Relaxed structures: InP/AlAs0.3125P0.375Sb0.3125 on InP(001)

Each layer is strained to the substrate's lattice, and an alloy is one quasirandom cell.

Bulk AlAs0.3125P0.375Sb0.3125, strained in its (001) plane (AlAs0.3125P0.375Sb0.3125), relaxed in r2SCAN+rVV10:
{"group": "Pm", "cell": {"a": 8.323, "b": 8.323, "c": 11.176, "beta": 90.0}, "sites": [["Al", "1a", 0.0096, 0, 0.5552], ["Al", "1a", 0.4851, 0, 0.5687], ["Al", "1a", 0.5199, 0, 0.0542], ["Al", "1a", 0.982, 0, 0.0554], ["Al", "1b", 0.5003, 0.5, 0.0637], ["Al", "1b", 0.5225, 0.5, 0.5757], ["Al", "1b", 0.9812, 0.5, 0.5615], ["Al", "1b", 0.9998, 0.5, 0.0655], ["Al", "2c", 0.2374, 0.2717, 0.3058], ["Al", "2c", 0.2549, 0.2405, 0.8281], ["Al", "2c", 0.7463, 0.2676, 0.8221], ["Al", "2c", 0.7609, 0.2493, 0.2944], ["As", "1a", 0.245, 0, 0.6964], ["As", "2c", 0.995, 0.2541, 0.4327], ["As", "2c", 0.9968, 0.2536, 0.9419], ["P", "1a", 0.753, 0, 0.1801], ["P", "1b", 0.2471, 0.5, 0.1778], ["P", "1b", 0.7525, 0.5, 0.1797], ["P", "1b", 0.755, 0.5, 0.6967], ["P", "2c", 0.5045, 0.2533, 0.9432], ["Sb", "1a", 0.2492, 0, 0.1814], ["Sb", "1a", 0.7513, 0, 0.6941], ["Sb", "1b", 0.2485, 0.5, 0.6937], ["Sb", "2c", 0.5032, 0.2541, 0.4318]]}

A superlattice of the two layers (24 Al, 7 As, 24 In, 33 P and 8 Sb atoms), relaxed in r2SCAN:
96
Lattice="8.3226 0 0 0 8.3226 0 0 0 34.4262" pbc="T T T"
In 8.32 0 0.591
In 8.282 4.161 0.655
In 4.154 0 0.806
In 4.197 4.161 0.88
P 2.019 0 2.178
P 6.294 0 2.179
P 2.022 4.161 2.191
P 6.303 4.161 2.264
In 2.046 2.079 3.667
In 6.273 2.058 3.691
In 2.046 6.244 3.667
In 6.273 6.265 3.691
P 4.154 2.075 5.117
P 4.154 6.248 5.117
P 0.004 2.074 5.185
P 0.004 6.249 5.185
In 4.158 0 6.607
In 4.161 4.161 6.598
In 8.321 4.161 6.642
In 0.002 0 6.652
P 2.091 0 8.098
P 6.23 0 8.1
P 2.09 4.161 8.095
P 6.23 4.161 8.098
In 2.083 2.078 9.566
In 6.239 2.08 9.576
In 2.083 6.244 9.566
In 6.239 6.242 9.576
P 0.006 2.075 11.045
P 4.155 2.074 11.043
P 0.006 6.248 11.045
P 4.155 6.248 11.043
In 0.004 0 12.536
In 4.157 0 12.523
In 0.022 4.161 12.51
In 4.14 4.161 12.497
P 6.234 4.161 13.931
P 2.09 0 14.019
P 6.233 0 13.999
P 2.091 4.161 14.01
In 6.227 2.116 15.427
In 6.227 6.207 15.427
In 2.099 2.083 15.494
In 2.099 6.24 15.494
P 8.294 2.105 16.918
P 8.294 6.217 16.918
P 4.196 2.103 16.986
P 4.196 6.22 16.986
Al 8.208 0 18.084
Al 4.301 0 18.182
Al 8.296 4.161 18.183
Al 4.187 4.161 18.269
P 6.301 0 19.499
P 2.03 4.161 19.47
P 6.288 4.161 19.527
Sb 2.048 0 19.568
Al 6.353 2.068 20.789
Al 6.353 6.254 20.789
Al 1.957 2.276 20.92
Al 1.957 6.047 20.92
Sb 4.188 2.117 22.303
Sb 4.188 6.206 22.303
As 8.281 2.117 22.352
As 8.281 6.206 22.352
Al 0.083 0 23.708
Al 4.036 0 23.834
Al 8.164 4.161 23.78
Al 4.351 4.161 23.914
Sb 6.247 0 25.243
Sb 2.074 4.161 25.241
As 2.045 0 25.27
P 6.278 4.161 25.275
Al 2.122 2 26.74
Al 6.21 2.229 26.672
Al 6.21 6.094 26.672
Al 2.122 6.323 26.74
P 4.2 2.108 28.02
As 8.294 2.11 28.01
P 4.2 6.214 28.02
As 8.294 6.212 28.01
Al 4.336 0 29.252
Al 8.159 0 29.28
Al 0.007 4.161 29.393
Al 4.16 4.161 29.36
Sb 2.081 0 30.647
P 6.256 4.161 30.644
P 6.256 0 30.686
P 2.067 4.161 30.659
Al 6.319 2.1 31.948
Al 6.319 6.223 31.948
Al 1.99 2.232 32.064
Al 1.99 6.09 32.064
As 8.286 2.113 33.433
As 8.286 6.21 33.433
Sb 4.185 2.115 33.487
Sb 4.185 6.207 33.487
